Relaxed structures: Pm-3m ZrIr3(110) on P21/c Ba3As14(010)

3 cells of ZrIr3(110) on 1 of Ba3As14(010), with [1-11] along [100]; the film is strained by +4.2% and +0.7% in the plane and −1.0% along its normal. The learned potential PET-MAD placed the film on the substrate, for up to three pairs of terminations. DFT then relaxed up to 6 Å on each side of the interface, with the rest of the substrate held and the rest of the film rigid, and the same atoms of each slab alone.

The interface (56 As, 12 Ba, 45 Ir and 15 Zr atoms), relaxed in r2SCAN+rVV10:
128
Lattice="6.8782 0 0 -0.0321 10.0673 0 0 0 53.76" pbc="T T F"
As 1.077 8.619 6.611
As 2.746 7.128 7.558
As 1.454 5.113 7.99
As 6.264 8.39 8.234
Ba 1.793 0.874 8.767
As 6.52 6.113 9.155
As 2.905 8.13 9.805
As 6.079 1.896 10.506
As 0.6 8.009 10.457
Ba 3.466 5.042 10.632
As 3.862 1.777 11.348
As 0.4 3.762 11.632
As 0.667 1.395 12.485
Ba 4.742 8.783 12.666
As 5.676 4.774 13.084
As 4.279 2.815 13.521
As 2.549 6.353 13.565
As 6.004 1.319 14.335
As 0.823 7.849 14.38
As 2.221 9.808 14.817
Ba 1.319 3.749 15.235
As 4.092 6.428 15.417
As 3.797 8.79 16.292
As 0.427 6.801 16.553
As 4.18 3.163 17.321
Ba 0 0 17.37
As 2.666 6.904 17.42
As 6.419 3.266 18.188
As 3.049 1.278 18.449
As 2.754 3.639 19.325
Ba 5.527 6.318 19.506
As 4.625 0.26 19.924
As 6.023 2.218 20.361
As 0.842 8.748 20.406
As 4.297 3.714 21.176
As 2.567 7.252 21.22
As 1.17 5.293 21.657
Ba 2.104 1.285 22.075
As 6.177 8.673 22.257
As 6.472 6.311 23.133
As 2.964 8.3 23.394
As 6.121 1.871 24.162
Ba 3.423 5.034 24.211
As 0.725 8.197 24.261
As 3.882 1.768 25.028
As 0.374 3.756 25.29
As 0.669 1.394 26.165
Ba 4.742 8.783 26.347
As 5.676 4.774 26.765
As 4.279 2.815 27.202
As 2.549 6.353 27.247
As 6.004 1.319 28.017
As 0.823 7.849 28.061
As 2.221 9.808 28.498
Ba 1.287 3.779 29.033
As 4.069 6.178 29.073
As 3.825 8.664 29.909
As 0.338 7.005 30.247
As 2.237 0.659 30.885
As 2.598 6.853 31.001
As 3.686 2.536 31.117
Ba 5.96 0.24 31.717
Ba 5.385 5.36 32.446
As 0.444 2.828 33.152
As 1.837 5.012 33.247
As 4.118 8.12 33.476
As 3.729 2.143 33.778
As 1.08 9.009 33.946
Ir 1.338 1.394 34.833
Ir 5.738 3.085 34.927
Ir 3.508 4.565 34.895
Ir 1.189 6.556 34.909
Ir 5.912 8.005 34.947
Ir 3.453 9.887 34.877
Ir 5.813 5.564 36.169
Zr 5.855 0.566 36.275
Ir 3.534 2.225 36.326
Zr 1.219 3.938 36.275
Zr 3.531 7.223 36.274
Ir 1.268 8.978 36.317
Ir 1.245 1.418 37.625
Ir 5.853 3.053 37.633
Ir 3.533 4.775 37.619
Ir 1.259 6.418 37.622
Ir 5.801 8.135 37.619
Ir 3.534 9.773 37.623
Ir 5.846 0.558 38.995
Zr 3.544 2.236 39.046
Ir 1.247 3.921 38.988
Zr 5.832 5.592 38.986
Ir 3.533 7.268 38.981
Zr 1.232 8.951 39.077
Ir 1.256 1.398 40.375
Ir 5.837 3.074 40.377
Ir 3.538 4.754 40.375
Ir 1.241 6.43 40.377
Ir 5.82 8.11 40.375
Ir 3.523 9.786 40.377
Zr 5.845 0.558 41.756
Ir 3.547 2.237 41.756
Zr 1.249 3.914 41.756
Ir 5.829 5.592 41.756
Zr 3.531 7.27 41.756
Ir 1.233 8.948 41.756
Ir 1.249 1.399 43.144
Ir 5.844 3.071 43.145
Ir 3.531 4.755 43.144
Ir 1.248 6.427 43.145
Ir 5.813 8.11 43.144
Ir 3.53 9.783 43.145
Ir 5.845 0.557 44.536
Zr 3.545 2.238 44.478
Ir 1.249 3.912 44.536
Zr 5.827 5.594 44.478
Ir 3.531 7.268 44.536
Zr 1.231 8.95 44.478
Ir 1.255 1.405 45.954
Ir 5.837 3.066 45.957
Ir 3.537 4.761 45.954
Ir 1.24 6.421 45.957
Ir 5.819 8.116 45.954
Ir 3.523 9.777 45.957
Ir 3.546 2.236 47.096
Ir 5.828 5.592 47.096
Ir 1.232 8.947 47.096
Zr 5.843 0.56 47.164
Zr 1.247 3.916 47.164
Zr 3.529 7.272 47.164

The strained slab of Pm-3m ZrIr3(110) alone (45 Ir and 15 Zr atoms), relaxed in r2SCAN+rVV10:
60
Lattice="6.8782 0 0 -0.0321 10.0673 0 0 0 25.6" pbc="T T F"
Ir 1.262 1.383 6.742
Ir 5.827 3.068 6.742
Ir 3.545 4.739 6.742
Ir 1.231 6.424 6.742
Ir 5.827 8.094 6.742
Ir 3.512 9.781 6.741
Ir 3.544 2.228 7.878
Ir 5.826 5.583 7.878
Ir 1.229 8.939 7.879
Zr 5.841 0.548 7.961
Zr 1.245 3.905 7.961
Zr 3.527 7.261 7.961
Ir 1.249 1.391 9.341
Ir 5.839 3.061 9.341
Ir 3.531 4.747 9.341
Ir 1.243 6.417 9.341
Ir 5.813 8.102 9.341
Ir 3.525 9.772 9.341
Ir 5.842 0.547 10.705
Zr 3.544 2.225 10.715
Ir 1.246 3.903 10.705
Zr 5.826 5.581 10.715
Ir 3.528 7.259 10.705
Zr 1.23 8.937 10.715
Ir 1.254 1.388 12.079
Ir 5.834 3.064 12.081
Ir 3.536 4.744 12.079
Ir 1.238 6.42 12.081
Ir 5.818 8.099 12.079
Ir 3.52 9.775 12.081
Zr 5.842 0.548 13.46
Ir 3.544 2.226 13.461
Zr 1.246 3.903 13.46
Ir 5.826 5.582 13.461
Zr 3.528 7.259 13.46
Ir 1.23 8.938 13.461
Ir 1.246 1.388 14.849
Ir 5.842 3.061 14.85
Ir 3.528 4.744 14.849
Ir 1.246 6.417 14.85
Ir 5.81 8.1 14.849
Ir 3.528 9.773 14.85
Ir 5.842 0.546 16.241
Zr 3.542 2.228 16.183
Ir 1.246 3.902 16.241
Zr 5.824 5.584 16.183
Ir 3.528 7.258 16.241
Zr 1.228 8.939 16.183
Ir 1.252 1.394 17.659
Ir 5.834 3.055 17.661
Ir 3.534 4.75 17.659
Ir 1.238 6.411 17.661
Ir 5.816 8.106 17.659
Ir 3.52 9.767 17.661
Ir 3.543 2.225 18.801
Ir 5.825 5.581 18.801
Ir 1.229 8.937 18.801
Zr 5.84 0.55 18.869
Zr 1.244 3.906 18.869
Zr 3.526 7.261 18.869

The interface (56 As, 12 Ba, 45 Ir and 15 Zr atoms), relaxed in r2SCAN+rVV10:
128
Lattice="6.8782 0 0 -0.0321 10.0673 0 0 0 53.76" pbc="T T F"
As 1.077 8.619 6.514
As 2.746 7.128 7.461
As 1.454 5.113 7.893
As 6.264 8.39 8.137
Ba 1.793 0.874 8.67
As 6.52 6.113 9.058
As 2.905 8.13 9.707
As 6.079 1.896 10.409
As 0.6 8.009 10.36
Ba 3.466 5.042 10.535
As 3.862 1.777 11.251
As 0.4 3.762 11.535
As 0.667 1.395 12.387
Ba 4.742 8.783 12.569
As 5.676 4.774 12.987
As 4.279 2.815 13.424
As 2.549 6.353 13.468
As 6.004 1.319 14.238
As 0.823 7.849 14.283
As 2.221 9.808 14.72
Ba 1.319 3.749 15.138
As 4.092 6.428 15.32
As 3.797 8.79 16.195
As 0.427 6.801 16.456
As 4.18 3.163 17.224
Ba 0 0 17.273
As 2.666 6.904 17.323
As 6.419 3.266 18.091
As 3.049 1.278 18.352
As 2.754 3.639 19.227
Ba 5.527 6.318 19.41
As 4.625 0.26 19.827
As 6.023 2.218 20.264
As 0.842 8.748 20.309
As 4.297 3.714 21.079
As 2.567 7.252 21.123
As 1.17 5.293 21.56
Ba 2.104 1.285 21.978
As 6.177 8.673 22.16
As 6.472 6.311 23.036
As 2.964 8.3 23.297
As 6.121 1.871 24.065
Ba 3.423 5.034 24.114
As 0.725 8.197 24.164
As 3.882 1.768 24.931
As 0.374 3.756 25.193
As 0.669 1.394 26.068
Ba 4.742 8.783 26.25
As 5.676 4.774 26.668
As 4.279 2.815 27.105
As 2.549 6.353 27.15
As 6.004 1.319 27.919
As 0.823 7.849 27.964
As 2.221 9.808 28.401
Ba 1.387 3.651 28.718
As 4.047 6.47 29.005
As 0.411 6.714 30.02
As 3.708 8.779 29.962
As 4.328 2.244 30.95
As 2.545 6.891 31.029
Ba 6.8 9.794 31.032
As 0.83 2.944 31.924
Ba 5.261 5.201 31.892
As 2.597 1.378 32.458
As 5.682 2.07 32.939
As 4.996 7.656 33.928
As 2.899 4.336 34.013
As 1.214 0.261 34.474
Ir 2.623 2.109 34.986
Zr 0.14 3.729 35.046
Zr 4.83 0.335 35.106
Zr 2.441 6.987 35.121
Ir 0.113 8.407 35.067
Ir 4.81 5.377 35.166
Ir 0.186 1.255 36.441
Ir 4.813 2.854 36.406
Ir 0.207 6.102 36.435
Ir 4.729 7.883 36.438
Ir 2.508 9.508 36.424
Ir 2.464 4.513 36.451
Ir 4.822 0.303 37.769
Ir 0.236 3.641 37.804
Ir 2.499 7.014 37.785
Zr 2.54 1.968 37.872
Zr 4.795 5.324 37.883
Zr 0.195 8.672 37.852
Ir 0.238 1.112 39.182
Ir 4.811 2.809 39.174
Ir 2.514 4.481 39.2
Ir 0.22 6.162 39.18
Ir 4.799 7.84 39.19
Ir 2.493 9.528 39.193
Zr 4.814 0.298 40.573
Ir 2.516 1.977 40.574
Zr 0.218 3.654 40.573
Ir 4.798 5.332 40.574
Zr 2.5 7.01 40.573
Ir 0.202 8.688 40.574
Ir 0.226 1.137 41.954
Ir 4.806 2.816 41.953
Ir 2.508 4.492 41.954
Ir 0.21 6.172 41.953
Ir 4.79 7.848 41.954
Ir 2.492 9.528 41.953
Ir 4.815 0.298 43.329
Zr 2.515 1.98 43.343
Ir 0.218 3.654 43.329
Zr 4.797 5.336 43.343
Ir 2.501 7.009 43.329
Zr 0.201 8.691 43.343
Ir 0.21 1.16 44.7
Ir 4.82 2.793 44.699
Ir 2.492 4.516 44.7
Ir 0.224 6.149 44.699
Ir 4.774 7.871 44.7
Ir 2.506 9.505 44.699
Zr 4.814 0.305 46.124
Ir 2.517 1.98 46.134
Zr 0.218 3.66 46.124
Ir 4.799 5.336 46.134
Zr 2.5 7.016 46.124
Ir 0.203 8.692 46.134
Ir 0.253 1.113 47.3
Ir 4.785 2.838 47.301
Ir 2.535 4.468 47.3
Ir 0.189 6.194 47.301
Ir 4.817 7.824 47.3
Ir 2.471 9.55 47.301

The strained slab of Pm-3m ZrIr3(110) alone (45 Ir and 15 Zr atoms), relaxed in r2SCAN+rVV10:
60
Lattice="6.8782 0 0 -0.0321 10.0673 0 0 0 25.6" pbc="T T F"
Zr 4.831 0.282 6.756
Ir 2.533 1.959 6.817
Zr 0.235 3.638 6.756
Ir 4.815 5.315 6.817
Zr 2.517 6.994 6.756
Ir 0.218 8.671 6.817
Ir 0.249 1.111 7.95
Ir 4.817 2.807 7.95
Ir 2.531 4.467 7.95
Ir 0.221 6.162 7.95
Ir 4.813 7.823 7.95
Ir 2.503 9.518 7.95
Ir 4.831 0.281 9.359
Zr 2.533 1.96 9.433
Ir 0.235 3.637 9.359
Zr 4.815 5.315 9.433
Ir 2.517 6.993 9.359
Zr 0.219 8.672 9.433
Ir 0.242 1.119 10.754
Ir 4.824 2.799 10.754
Ir 2.524 4.475 10.754
Ir 0.228 6.155 10.754
Ir 4.806 7.831 10.754
Ir 2.51 9.511 10.754
Zr 4.832 0.281 12.141
Ir 2.533 1.96 12.141
Zr 0.236 3.637 12.141
Ir 4.816 5.315 12.141
Zr 2.518 6.993 12.141
Ir 0.219 8.671 12.141
Ir 0.244 1.119 13.522
Ir 4.823 2.799 13.52
Ir 2.526 4.475 13.522
Ir 0.227 6.155 13.52
Ir 4.808 7.831 13.522
Ir 2.509 9.511 13.52
Ir 4.832 0.281 14.896
Zr 2.532 1.963 14.91
Ir 0.236 3.637 14.896
Zr 4.814 5.319 14.91
Ir 2.518 6.992 14.896
Zr 0.218 8.675 14.91
Ir 0.228 1.143 16.267
Ir 4.837 2.776 16.266
Ir 2.51 4.499 16.267
Ir 0.241 6.132 16.266
Ir 4.792 7.854 16.267
Ir 2.523 9.488 16.266
Zr 4.832 0.288 17.692
Ir 2.534 1.963 17.701
Zr 0.235 3.643 17.692
Ir 4.816 5.319 17.701
Zr 2.518 6.999 17.692
Ir 0.22 8.675 17.701
Ir 0.271 1.096 18.867
Ir 4.803 2.821 18.869
Ir 2.553 4.452 18.867
Ir 0.207 6.177 18.869
Ir 4.835 7.807 18.867
Ir 2.489 9.533 18.869
